Relaxed point defects in Sr2CaMoO6 (P21/c)

Each is one defect in a periodic cell, named by the atoms that it adds and removes. Nearby atoms may have rearranged, and its site needn't be the most stable one. Unless it was free, the lattice is the bulk crystal's, which may come from another functional.

Mn in place of one Ca atom (Ca7MnMo8O48Sr16, charge +3, atomic moments summing to 1.9 μB), loosely relaxed in r2SCAN:
80
Lattice="-11.4974 0 -0.0008 -5.7211 5.8705 8.1761 5.7211 5.8705 -8.1761" pbc="T T T"
Ca -0.036 5.87 -8.15
O -5.95 5.952 -6.673
Sr -3.138 5.589 -6.326
Sr 2.952 5.712 -6.145
O -0.586 5.912 -5.948
O -4.723 4.378 -4.567
O 1.093 4.315 -4.458
O -4.229 6.96 -4.509
O 1.481 6.95 -4.48
Ca -2.953 2.955 -4.053
Mo -0.026 5.83 -4.136
Ca 2.863 8.724 -4.12
O -6.738 7.371 -3.963
Ca -2.907 8.822 -4.023
Mo -5.616 5.865 -3.87
O -1.522 4.66 -3.8
O -7.192 4.824 -3.843
O -1.092 7.425 -3.747
O -5.126 5.74 -2.154
O 0.314 5.711 -2.239
Sr -2.567 6.09 -2.1
Sr -5.924 9.116 -2.076
Sr -5.964 3.078 -2.028
Sr 0.052 3.095 -2.032
Sr -8.729 5.94 -2.008
Sr 0.016 9.088 -2.012
O -8.898 2.958 -1.893
O -8.951 8.516 -1.915
O -3.439 2.813 -1.78
O -3.388 8.62 -1.731
O -1.251 1.59 -0.428
O -1.772 4.338 -0.391
O -7.477 4.548 -0.353
O -1.671 10.686 -0.422
O -1.359 7.774 -0.305
O -7.572 10.362 -0.329
O -7.039 1.868 -0.188
O -6.984 7.771 -0.231
Mo -8.652 8.763 -0.054
Mo -8.602 2.976 0.027
Ca -5.782 5.919 0.044
Ca -0.053 5.855 0.006
Mo -3.058 3.022 0.061
Mo -2.997 8.633 0.123
O -10.173 9.837 0.132
O -9.673 1.471 0.221
O -10.123 4.119 0.282
O -9.682 7.161 0.263
O -3.917 1.372 0.379
O -4.314 9.954 0.361
O -4.428 4.101 0.513
O -3.945 7.208 0.662
O -2.334 2.969 1.812
O -2.28 9.108 1.794
O -8.209 3.18 1.897
Sr -11.376 8.582 1.944
O -8.344 8.873 1.861
Sr -11.36 2.639 1.963
Sr -8.802 5.658 2.012
Sr -5.911 8.813 2.029
Sr -5.818 2.614 2.134
O -11.951 6.021 2.228
Sr -2.877 5.56 2.308
O -6.269 6.055 2.279
O -10.452 4.303 3.764
O -9.978 6.972 3.821
O -4.7 4.357 3.885
Mo -5.845 5.909 4.012
O -4.266 6.95 4.02
Ca -2.844 8.826 4.022
Mo -11.518 5.871 4.087
O -13.07 4.747 4.386
O -12.608 7.42 4.416
O -7.208 4.759 4.594
O -6.854 7.392 4.566
O -11.131 5.755 5.965
Sr -8.688 6.165 6.087
Sr -14.338 6.136 6.184
O -5.294 5.821 6.445
Mn -6.139 5.955 7.972

Mn in place of one Ca atom (Ca7MnMo8O48Sr16, charge +5, atomic moments summing to 1.8 μB), loosely relaxed in r2SCAN:
80
Lattice="-11.4974 0 -0.0008 -5.7211 5.8705 8.1761 5.7211 5.8705 -8.1761" pbc="T T T"
O -6.11 5.924 -6.425
Sr 2.886 5.619 -6.172
Sr -2.859 5.534 -6.058
O -0.425 5.992 -5.958
O -4.294 6.979 -4.584
O -4.664 4.33 -4.519
O 1.085 4.322 -4.417
O 1.547 6.978 -4.398
Mo 0.003 5.853 -4.094
Ca -8.671 2.957 -4.03
O -7.214 4.794 -3.974
Mo -5.635 5.839 -3.942
O -1.544 4.756 -3.829
O -6.788 7.372 -3.848
O -1.056 7.439 -3.755
Sr -8.66 6.193 -2.316
Sr -5.648 2.866 -2.199
O -5.175 5.674 -2.227
O 0.405 5.712 -2.233
Sr -5.694 9.128 -2.128
Sr -0.095 3.132 -1.983
Sr -2.641 6.102 -2.004
O -3.332 8.524 -1.882
Sr -0.129 9.068 -1.912
O -9.154 2.654 -1.783
O -3.125 2.735 -1.783
O -9.119 8.823 -1.843
O -7.593 4.653 -0.602
O -7.051 7.706 -0.469
O -7.119 1.896 -0.309
O -1.758 4.351 -0.287
O -1.425 7.577 -0.257
O -1.869 10.245 -0.27
O -7.704 10.444 -0.278
O -0.929 1.349 -0.183
Mo -8.477 3.183 -0.115
Mo -8.458 8.734 -0.081
Ca -5.771 0.014 0.009
Ca -11.47 5.856 -0.022
Ca -5.739 5.894 -0.031
Mo -2.935 8.767 -0.02
Mn -11.108 0.215 0.147
Mo -3.075 3.045 0.088
O -4.509 9.862 0.169
O -3.833 1.334 0.305
O -10.164 3.951 0.281
O -4.563 3.99 0.319
O -9.792 7.453 0.296
O -10.477 10.319 0.333
O -9.803 1.159 0.411
O -4.037 7.19 0.431
O -2.427 2.999 1.826
O -8.176 3.172 1.757
O -8.201 8.903 1.788
O -2.595 8.826 1.896
Sr -11.558 8.667 1.997
Sr -5.588 8.683 2.027
Sr -11.455 2.775 2.114
Sr -8.936 5.73 2.076
Sr -2.747 5.936 2.126
Sr -5.747 2.614 2.188
O -11.747 5.993 2.213
O -6.404 6.042 2.166
O -10.356 4.344 3.814
O -4.7 4.398 3.819
Mo -5.875 5.874 3.866
O -4.328 6.96 3.888
O -10.001 7.094 3.872
Ca -8.583 2.918 4.063
Ca -2.881 2.985 4.065
Mo -11.471 5.891 4.108
Ca -8.543 8.779 4.083
O -12.667 7.385 4.349
O -12.973 4.74 4.366
O -7.188 4.724 4.545
O -6.813 7.324 4.593
O -11.067 5.868 5.968
Sr -14.345 6.032 6.063
Sr -8.466 6.063 6.264
O -5.364 5.775 6.594

Mn in place of one Ca atom (Ca7MnMo8O48Sr16, charge +2, atomic moments summing to 2.9 μB), loosely relaxed in r2SCAN:
80
Lattice="-11.4974 0 -0.0008 -5.7211 5.8705 8.1761 5.7211 5.8705 -8.1761" pbc="T T T"
Sr -2.984 5.629 -6.165
Sr 2.928 5.65 -6.137
O -6.025 5.813 -6.075
O -0.502 5.981 -5.961
O 1.085 4.322 -4.574
O -4.674 4.232 -4.37
O -4.206 6.955 -4.395
O 1.533 6.993 -4.417
Mo -5.723 5.83 -4.125
Mo 0.01 5.812 -4.089
Ca 2.812 2.938 -4.047
O -6.813 7.407 -3.87
O -1.523 4.741 -3.754
O -7.3 4.771 -3.828
O -1.058 7.429 -3.747
O 0.505 5.642 -2.267
O -5.29 5.694 -2.27
Sr -5.719 3.096 -2.184
Sr -8.585 6.249 -2.19
Sr -2.782 6.168 -2.117
Sr -5.793 9.104 -2.119
Sr -0.056 9.103 -2.015
Sr -0.115 2.989 -1.85
O -9.072 8.769 -1.9
O -9.151 2.698 -1.822
O -3.201 2.672 -1.753
O -3.275 8.762 -1.842
O -7.579 4.568 -0.47
O -1.807 4.41 -0.389
O -1.37 7.632 -0.369
O -7.104 7.753 -0.396
O -7.16 1.836 -0.331
O -7.505 10.378 -0.337
O -1.127 1.416 -0.099
Mo -8.544 3.089 -0.103
Ca -5.757 5.976 -0.077
O -1.569 10.33 -0.148
Mn -11.425 0.019 0.008
Ca -5.734 0.049 -0.013
Ca 0.005 5.846 -0.047
Mo -2.817 8.817 0.019
Mo -8.642 8.854 -0.034
Mo -3.057 3.052 0.095
O -10.179 10.047 0.249
O -9.961 1.071 0.303
O -10.184 3.964 0.275
O -4.523 4.064 0.331
O -9.709 7.292 0.281
O -4.268 10.039 0.294
O -3.979 7.304 0.362
O -3.925 1.424 0.472
O -8.259 3.011 1.777
O -2.37 3.158 1.827
O -8.217 8.94 1.832
Sr -5.716 8.771 1.887
O -2.442 8.785 1.895
Sr -11.398 2.569 1.978
Sr -11.432 8.655 2.01
Sr -8.884 5.668 2.059
Sr -2.761 5.876 2.126
Sr -5.765 2.591 2.189
O -11.823 6.06 2.2
O -6.315 6.085 2.179
O -10.443 4.31 3.708
O -4.737 4.361 3.828
O -9.952 7.037 3.793
Mo -5.85 5.905 3.911
O -4.272 6.932 3.889
Ca -2.861 3 4.041
Ca -8.623 2.944 4.074
Mo -11.468 5.906 4.118
Ca -8.555 8.778 4.11
O -13.022 4.823 4.412
O -7.265 4.762 4.418
O -12.578 7.449 4.404
O -6.805 7.367 4.571
O -10.951 5.784 5.937
Sr -14.478 6.017 6.216
Sr -8.389 6.032 6.309
O -5.442 5.727 6.377

Mn in place of one Ca atom (Ca7MnMo8O48Sr16, charge +4, atomic moments summing to 1 μB), loosely relaxed in r2SCAN:
80
Lattice="-11.4974 0 -0.0008 -5.7211 5.8705 8.1761 5.7211 5.8705 -8.1761" pbc="T T T"
Ca -0.024 5.879 -8.151
O -5.909 5.928 -6.739
Sr -3.113 5.607 -6.326
Sr 2.913 5.724 -6.116
O -0.57 5.911 -5.954
O -4.727 4.39 -4.581
O 1.105 4.327 -4.458
O -4.243 6.963 -4.511
O 1.468 6.97 -4.473
Mo -0.028 5.835 -4.138
Ca 2.866 8.727 -4.136
Ca -2.953 2.95 -4.05
O -6.744 7.361 -3.982
Ca -2.908 8.827 -4.007
Mo -5.618 5.863 -3.853
O -1.508 4.647 -3.808
O -7.191 4.821 -3.843
O -1.11 7.419 -3.761
O 0.308 5.735 -2.242
Sr 0.069 3.14 -2.052
O -5.129 5.735 -2.139
Sr -2.577 6.079 -2.113
Sr -5.937 9.115 -2.079
Sr -5.982 3.071 -2.031
Sr -8.727 5.948 -2.004
Sr 0.035 9.006 -2.029
O -8.887 2.951 -1.903
O -8.937 8.533 -1.924
O -3.442 2.809 -1.776
O -3.401 8.614 -1.712
O -1.191 1.549 -0.437
O -1.782 4.328 -0.402
O -1.598 10.714 -0.439
O -7.488 4.542 -0.338
O -1.381 7.761 -0.304
O -7.56 10.362 -0.31
O -7.058 1.856 -0.183
O -6.996 7.77 -0.228
Mo -8.653 8.771 -0.056
Mo -8.614 2.974 0.018
Ca -0.068 5.853 -0.001
Mo -3.086 3.044 0.063
Ca -5.796 5.924 0.054
Mo -3.013 8.616 0.137
O -10.178 9.849 0.119
O -9.708 1.473 0.209
O -9.704 7.177 0.242
O -10.137 4.119 0.257
O -3.89 1.367 0.362
O -4.288 9.976 0.365
O -4.446 4.109 0.533
O -3.97 7.22 0.715
O -2.311 2.943 1.785
O -2.246 9.148 1.77
O -8.251 3.165 1.897
Sr -11.355 8.56 1.941
O -8.368 8.874 1.861
Sr -11.335 2.686 1.996
Sr -8.825 5.663 1.983
Sr -5.931 8.847 2.015
Sr -5.852 2.623 2.133
O -11.935 5.997 2.223
Sr -2.874 5.565 2.325
O -6.311 6.062 2.284
O -10.437 4.307 3.78
O -9.974 6.968 3.829
O -4.706 4.358 3.877
Mo -5.857 5.901 3.996
Ca -2.845 8.822 4.004
Mo -11.514 5.871 4.084
O -4.28 6.936 4.054
O -13.065 4.737 4.37
O -12.616 7.413 4.393
O -6.852 7.364 4.628
O -7.177 4.743 4.658
O -11.159 5.764 5.966
Sr -8.719 6.157 6.087
Sr -14.266 6.137 6.181
O -5.247 5.806 6.517
Mn -6.091 5.961 7.961

Mn in place of one Ca atom (Ca19MnMo20O120Sr40, charge +1, atomic moments summing to 3.9 μB), loosely relaxed in r2SCAN:
200
Lattice="-11.4698 5.8705 8.1756 -11.5251 5.8705 -8.1773 -5.7211 -11.741 8.1761" pbc="T T T"
O -11.875 5.916 -6.057
O -10.466 4.265 -4.44
O -15.727 6.965 -4.431
Ca -14.396 2.947 -4.095
Ca -8.635 2.936 -4.088
Mo -11.498 5.842 -4.119
O -13.069 4.788 -3.815
O -12.579 1.566 -3.682
O -11.048 -0.181 -2.232
O -16.788 5.719 -2.238
Sr -14.329 0.311 -2.108
Sr -8.577 0.254 -2.063
Sr -14.332 6.114 -2.071
Sr -17.324 3.198 -2.041
Sr -11.562 3.186 -2.037
O -14.86 2.793 -1.857
O -9.116 2.779 -1.846
O -13.333 -1.387 -0.385
O -7.582 -1.364 -0.373
O -19.078 4.498 -0.395
O -13.321 4.497 -0.39
O -18.585 1.82 -0.332
O -12.84 1.823 -0.349
O -7.084 1.844 -0.32
O -18.622 7.705 -0.324
Mo -14.358 -2.856 -0.079
Ca -17.249 -0.013 -0.008
Ca -11.473 0.017 -0.003
Ca -5.756 0.004 0.004
Mo -14.374 2.93 -0.001
Mo -8.625 2.94 -0.002
Ca -17.258 5.865 0.001
Ca -11.502 5.866 -0.003
Mo -20.145 8.817 -0.024
O -15.77 -4.753 0.243
O -21.701 9.998 0.231
O -15.942 -1.903 0.285
O -10.193 -1.864 0.32
O -4.309 -1.764 0.343
O -15.919 4.018 0.33
O -10.174 4.037 0.328
O -15.411 1.336 0.382
O -9.675 1.359 0.394
O -3.961 1.374 0.416
O -15.436 7.228 0.381
O -21.219 7.268 0.395
O -14.04 -2.974 1.789
O -19.645 3.088 1.845
O -13.889 3.082 1.849
O -19.722 8.997 1.836
Sr -14.493 -6.074 1.944
O -19.624 -2.781 1.857
O -8.162 -2.795 1.854
O -2.369 -2.764 1.858
O -8.168 3.103 1.86
Sr -17.17 -3.294 1.98
Sr -2.83 -0.214 2.018
Sr -17.193 2.678 2.036
Sr -5.705 2.683 2.042
Sr -20.185 5.609 2.049
Sr -22.909 8.617 1.983
Sr -17.226 8.558 2.026
Sr -11.442 -3.221 2.071
Sr -5.719 -3.176 2.063
Sr -20.174 -0.255 2.067
Sr -8.672 -0.269 2.055
Sr -14.448 -0.231 2.12
Sr -11.424 2.691 2.055
Sr -14.423 5.617 2.056
O -11.99 -5.732 2.231
O -11.99 0.148 2.221
O -6.235 0.147 2.234
O -17.691 0.169 2.241
O -23.479 6.036 2.24
O -17.739 6.028 2.235
O -11.934 6.005 2.256
O -10.44 -7.453 3.691
O -9.961 -4.775 3.741
O -21.936 -1.575 3.703
O -16.187 -1.574 3.679
O -10.443 -1.58 3.696
O -4.695 -1.58 3.703
O -9.96 1.088 3.741
O -21.947 4.289 3.705
O -16.19 4.295 3.696
O -15.714 6.974 3.729
O -15.686 -4.8 3.755
O -4.185 -4.777 3.768
O -21.45 1.098 3.764
O -15.679 1.106 3.811
O -10.45 4.3 3.825
O -21.445 6.956 3.777
Mo -11.5 -5.889 4.082
Mo -5.736 -5.897 4.096
Ca -14.381 -2.96 4.086
Ca -8.616 -2.95 4.097
Ca -20.117 -2.937 4.078
Mo -23.003 -0.006 4.098
Mo -17.242 -0.016 4.094
Mo -11.489 -0.002 4.078
Mo -5.732 -0.005 4.078
Ca -20.103 2.932 4.075
Ca -14.356 2.949 4.082
Ca -8.612 2.925 4.095
Mo -22.992 5.878 4.08
Mo -17.23 5.876 4.087
Mo -11.518 5.883 4.115
O -18.284 -4.317 4.349
O -13.016 -6.988 4.442
O -7.285 -6.973 4.393
O -18.772 -1.1 4.434
O -13.055 -1.115 4.361
O -7.283 -1.109 4.413
O -24.54 4.762 4.42
O -18.771 4.765 4.425
O -13.057 4.79 4.391
O -12.544 -4.305 4.47
O -6.781 -4.311 4.475
O -24.035 1.574 4.462
O -18.282 1.563 4.481
O -12.545 1.56 4.478
O -6.796 1.564 4.476
O -18.291 7.443 4.481
O -5.248 -6.064 5.936
O -16.788 -6.013 5.914
O -10.995 -6.034 5.936
O -22.497 -0.152 5.943
O -16.731 -0.172 5.946
O -11.042 -0.181 5.93
O -16.744 5.72 5.939
Sr -11.503 -8.572 6.145
Sr -14.302 -5.629 6.117
Sr -8.542 -5.629 6.127
Sr -23.025 -2.693 6.133
Sr -17.304 -2.706 6.121
Sr -11.538 -2.696 6.135
Sr -14.276 0.25 6.078
Sr -8.557 0.24 6.111
Sr -20.056 0.253 6.124
Sr -22.98 3.158 6.086
Sr -17.274 3.203 6.111
Sr -5.828 -8.649 6.201
Sr -25.932 0.192 6.173
Sr -11.555 3.254 6.181
Sr -14.24 6.046 6.222
O -9.015 -9.021 6.338
O -20.559 -3.105 6.314
O -14.842 -3.108 6.322
O -9.084 -3.107 6.325
O -26.367 2.737 6.325
O -20.556 2.779 6.317
O -9.102 2.767 6.314
O -14.696 2.969 6.362
O -7.501 -7.302 7.771
O -13.293 -7.238 7.789
O -18.558 -4.049 7.844
O -12.809 -4.032 7.846
O -24.784 -1.384 7.774
O -19.047 -1.37 7.788
O -13.316 -1.356 7.784
O -24.439 1.754 7.827
O -7.055 -10.047 7.941
O -18.54 1.847 7.853
O -12.789 1.867 7.872
O -13.022 4.656 7.935
Mo -8.589 -8.841 8.2
Ca -11.471 -5.878 8.174
Mo -20.103 -2.948 8.176
Mo -14.354 -2.943 8.172
Mo -8.602 -2.945 8.174
Ca -22.98 -0.016 8.171
Ca -17.237 -0.017 8.17
Ca -11.48 -0.008 8.182
Mo -20.098 2.929 8.176
Mo -14.335 2.9 8.231
Mn -11.484 5.846 8.183
O -10.106 -7.718 8.494
O -21.645 -1.852 8.492
O -15.888 -1.835 8.513
O -10.144 -1.842 8.502
O -21.156 1.354 8.549
O -15.382 1.406 8.534
O -15.407 -4.509 8.567
O -9.648 -4.519 8.568
O -19.617 -2.792 10.021
O -13.872 -2.799 10.03
Sr -14.402 -6.122 10.25
Sr -17.169 -3.192 10.207
Sr -11.408 -3.212 10.214
Sr -20.141 -0.262 10.231
Sr -14.407 -0.3 10.26
O -11.944 -5.736 10.413
O -17.666 0.165 10.404
O -16.148 -1.582 11.852
O -15.662 -4.804 12.01
Ca -20.096 -2.951 12.262
Ca -14.335 -2.955 12.268
O -13.006 -6.973 12.613
O -18.266 -4.279 12.612
O -16.89 -5.959 14.232

Mn in place of one Ca atom (Ca19MnMo20O120Sr40, charge -1, atomic moments summing to 3.9 μB), relaxed in r2SCAN:
200
Lattice="-11.4698 5.8705 8.1756 -11.5251 5.8705 -8.1773 -5.7211 -11.741 8.1761" pbc="T T T"
O -11.893 5.966 -6.04
O -10.452 4.283 -4.46
O -15.712 6.961 -4.433
Ca -14.387 2.933 -4.086
Ca -8.629 2.938 -4.088
Mo -11.495 5.859 -4.123
O -13.062 4.78 -3.814
O -12.558 1.577 -3.69
O -11.034 -0.156 -2.233
O -16.775 5.719 -2.238
Sr -14.325 0.25 -2.051
Sr -8.576 0.261 -2.056
Sr -14.313 6.12 -2.073
Sr -17.309 3.197 -2.036
Sr -11.561 3.201 -2.037
O -14.852 2.782 -1.855
O -9.108 2.786 -1.851
O -13.322 -1.377 -0.369
O -7.57 -1.362 -0.39
O -19.074 4.512 -0.394
O -13.321 4.514 -0.393
O -18.578 1.837 -0.332
O -12.827 1.842 -0.33
O -7.078 1.843 -0.325
O -18.601 7.722 -0.321
Mo -14.394 -2.952 -0.013
Mo -8.623 -2.935 -0.001
Ca -17.245 -0.005 -0.002
Ca -11.5 0.002 0.003
Ca -5.748 0 0.002
Mn 0 0 0
Mo -14.37 2.936 0
Mo -8.622 2.939 0
Ca -17.251 5.875 -0.001
Ca -11.497 5.871 -0.001
Mo -20.139 8.835 -0.014
O -15.504 -4.535 0.312
O -15.919 -1.844 0.33
O -10.166 -1.839 0.334
O -4.388 -1.813 0.329
O -15.915 4.034 0.329
O -10.165 4.036 0.334
O -21.687 9.986 0.268
O -15.42 1.357 0.389
O -9.672 1.364 0.39
O -3.926 1.351 0.397
O -15.427 7.232 0.386
O -21.201 7.273 0.391
O -19.677 8.998 1.844
O -19.635 -2.787 1.86
O -13.925 -2.834 1.853
O -8.136 -2.783 1.851
O -2.398 -2.799 1.868
O -19.639 3.095 1.851
O -13.883 3.097 1.854
O -8.147 3.103 1.857
Sr -14.463 -6.096 2.002
Sr -17.183 -3.244 1.997
Sr -11.449 -3.196 2.036
Sr -5.675 -3.196 2.027
Sr -14.426 -0.278 2.048
Sr -2.847 -0.247 2.038
Sr -17.182 2.674 2.031
Sr -5.688 2.675 2.031
Sr -20.177 5.62 2.046
Sr -22.928 8.598 2.006
Sr -17.203 8.555 2.028
Sr -20.171 -0.264 2.059
Sr -8.678 -0.264 2.056
Sr -11.427 2.688 2.054
Sr -14.411 5.616 2.053
O -11.979 -5.72 2.236
O -17.718 0.165 2.232
O -11.97 0.165 2.237
O -6.229 0.159 2.234
O -23.46 6.048 2.232
O -17.725 6.035 2.234
O -11.937 6.014 2.252
O -10.438 -7.448 3.696
O -21.938 -1.577 3.697
O -16.197 -1.58 3.687
O -10.439 -1.574 3.696
O -4.689 -1.576 3.7
O -21.931 4.304 3.693
O -16.183 4.299 3.691
O -15.694 6.972 3.743
O -15.676 -4.775 3.753
O -9.945 -4.775 3.753
O -4.191 -4.777 3.764
O -21.438 1.098 3.755
O -15.682 1.093 3.761
O -9.935 1.095 3.755
O -10.437 4.306 3.785
O -21.431 6.971 3.762
Mo -11.491 -5.872 4.086
Mo -5.735 -5.882 4.092
Ca -20.111 -2.934 4.085
Ca -14.363 -2.936 4.091
Ca -8.61 -2.938 4.087
Mo -22.987 0.003 4.095
Mo -17.231 -0.005 4.082
Mo -11.485 0.005 4.092
Mo -5.729 -0.002 4.079
Ca -20.106 2.938 4.088
Ca -14.353 2.936 4.083
Ca -8.605 2.934 4.089
Mo -22.981 5.882 4.083
Mo -17.225 5.873 4.088
O -13.022 -6.972 4.431
O -7.285 -6.97 4.412
O -18.279 -4.306 4.389
O -18.781 -1.095 4.419
O -13.034 -1.093 4.414
O -7.277 -1.098 4.419
O -24.524 4.778 4.41
O -18.771 4.775 4.422
O -13.04 4.775 4.421
O -12.533 -4.299 4.484
O -6.785 -4.304 4.481
O -24.026 1.576 4.474
O -18.277 1.574 4.478
O -12.519 1.58 4.487
O -6.778 1.577 4.477
O -18.278 7.448 4.478
O -16.779 -6.013 5.922
O -10.991 -6.034 5.94
O -5.255 -6.048 5.942
O -22.487 -0.159 5.94
O -16.745 -0.165 5.938
O -10.998 -0.165 5.942
O -16.737 5.72 5.938
Sr -11.513 -8.555 6.146
Sr -14.305 -5.616 6.121
Sr -8.539 -5.62 6.129
Sr -23.028 -2.675 6.143
Sr -17.289 -2.688 6.12
Sr -11.534 -2.674 6.143
Sr -25.869 0.247 6.136
Sr -20.038 0.264 6.118
Sr -14.29 0.278 6.126
Sr -8.545 0.264 6.115
Sr -23.041 3.196 6.147
Sr -17.267 3.196 6.138
Sr -5.788 -8.598 6.168
Sr -11.533 3.245 6.177
Sr -14.253 6.097 6.172
O -9.039 -8.998 6.33
O -20.569 -3.103 6.317
O -14.833 -3.097 6.32
O -9.077 -3.095 6.324
O -26.318 2.799 6.306
O -20.58 2.783 6.323
O -14.79 2.834 6.321
O -9.081 2.787 6.314
O -7.515 -7.273 7.783
O -13.289 -7.231 7.788
O -18.551 -4.036 7.841
O -12.801 -4.033 7.845
O -24.79 -1.351 7.777
O -19.044 -1.364 7.784
O -13.296 -1.357 7.785
O -24.328 1.813 7.845
O -18.55 1.839 7.84
O -12.796 1.844 7.845
O -7.029 -9.985 7.906
O -13.212 4.536 7.863
Mo -8.577 -8.835 8.188
Ca -11.465 -5.875 8.175
Mo -20.094 -2.939 8.174
Mo -14.345 -2.936 8.174
Mo -8.595 -2.935 8.176
Ca -22.968 0 8.172
Ca -17.216 -0.002 8.171
Ca -11.47 0.005 8.176
Mo -14.321 2.952 8.187
O -10.115 -7.721 8.495
O -21.638 -1.843 8.499
O -15.888 -1.842 8.504
O -10.138 -1.837 8.506
O -15.394 1.376 8.543
O -15.395 -4.513 8.567
O -9.642 -4.512 8.568
O -21.146 1.362 8.564
O -19.607 -2.786 10.025
O -13.863 -2.781 10.029
Sr -14.402 -6.12 10.247
Sr -17.154 -3.201 10.211
Sr -11.407 -3.197 10.21
Sr -20.14 -0.261 10.23
Sr -14.39 -0.25 10.226
O -11.941 -5.719 10.413
O -17.682 0.156 10.407
O -16.158 -1.577 11.864
O -15.654 -4.78 11.989
Mo -17.22 -5.859 12.297
Ca -20.087 -2.938 12.263
Ca -14.328 -2.933 12.26
O -13.003 -6.961 12.607
O -18.264 -4.282 12.634
O -16.823 -5.965 14.214
